Relaxed crystal structures

LiO3 (Fdd2), relaxed in r2SCAN:
{"group": "Fdd2", "cell": {"a": 5.014, "b": 6.852, "c": 11.078}, "sites": [["Li", "8a", 0, 0, 0], ["O", "8a", 0, 0, 0.5613], ["O", "16b", 0.2781, 0.03, 0.1264]]}

Li2O3(O2) (Pmn21), relaxed in r2SCAN:
{"group": "Pmn2_1", "cell": {"a": 3.009, "b": 8.673, "c": 5.397}, "sites": [["Li", "2a", 0, 0.122, 0.365], ["Li", "2a", 0, 0.6015, 0.5188], ["O", "2a", 0, 0.1417, 0.8842], ["O", "2a", 0, 0.0037, 0.003], ["O", "2a", 0, 0.258, 0.059], ["O", "2a", 0, 0.6886, 1.0062], ["O", "2a", 0, 0.5608, 0.1283]]}

Li3O3(O2)2 (Imm2), relaxed in r2SCAN:
{"group": "Imm2", "cell": {"a": 3.016, "b": 12.419, "c": 5.342}, "sites": [["Li", "2a", 0, 0, 0.354], ["Li", "4d", 0, 0.3125, 0.4499], ["O", "2a", 0, 0, 0.8704], ["O", "4d", 0, 0.0897, 0.0203], ["O", "4d", 0, 0.3969, 0.9792], ["O", "4d", 0, 0.2973, 0.056]]}

Li6O3(O2)5 (Pm), relaxed in r2SCAN:
{"group": "Pm", "cell": {"a": 6.404, "b": 2.93, "c": 9.84, "beta": 100.05}, "sites": [["Li", "1a", 0.323, 0, 0.191], ["Li", "1a", 0.7264, 0, 0.7868], ["Li", "1a", 0.9775, 0, 0.4733], ["Li", "1b", 0.161, 0.5, 0.788], ["Li", "1b", 0.8176, 0.5, 0.1887], ["Li", "1b", 0.5168, 0.5, 0.4677], ["O", "1a", 1.0288, 0, 0.8745], ["O", "1a", 0.916, 0, 0.0799], ["O", "1a", 0.0848, 0, 0.0175], ["O", "1a", 0.325, 0, 0.5647], ["O", "1a", 0.3583, 0, 0.6975], ["O", "1a", 0.6247, 0, 0.2407], ["O", "1a", 0.6718, 0, 0.3824], ["O", "1b", 0.441, 0.5, -0.0336], ["O", "1b", 0.599, 0.5, 0.9075], ["O", "1b", 0.9381, 0.5, 0.6176], ["O", "1b", 0.7368, 0.5, 0.6439], ["O", "1b", 0.0663, 0.5, 0.3444], ["O", "1b", 0.2584, 0.5, 0.3086]]}

LiO3 (Fdd2), relaxed in r2SCAN:
{"group": "Fdd2", "cell": {"a": 5.248, "b": 10.242, "c": 6.195}, "sites": [["Li", "8a", 0, 0, 0], ["O", "8a", 0, 0, 0.5879], ["O", "16b", 0.2919, 0.0208, 0.2102]]}
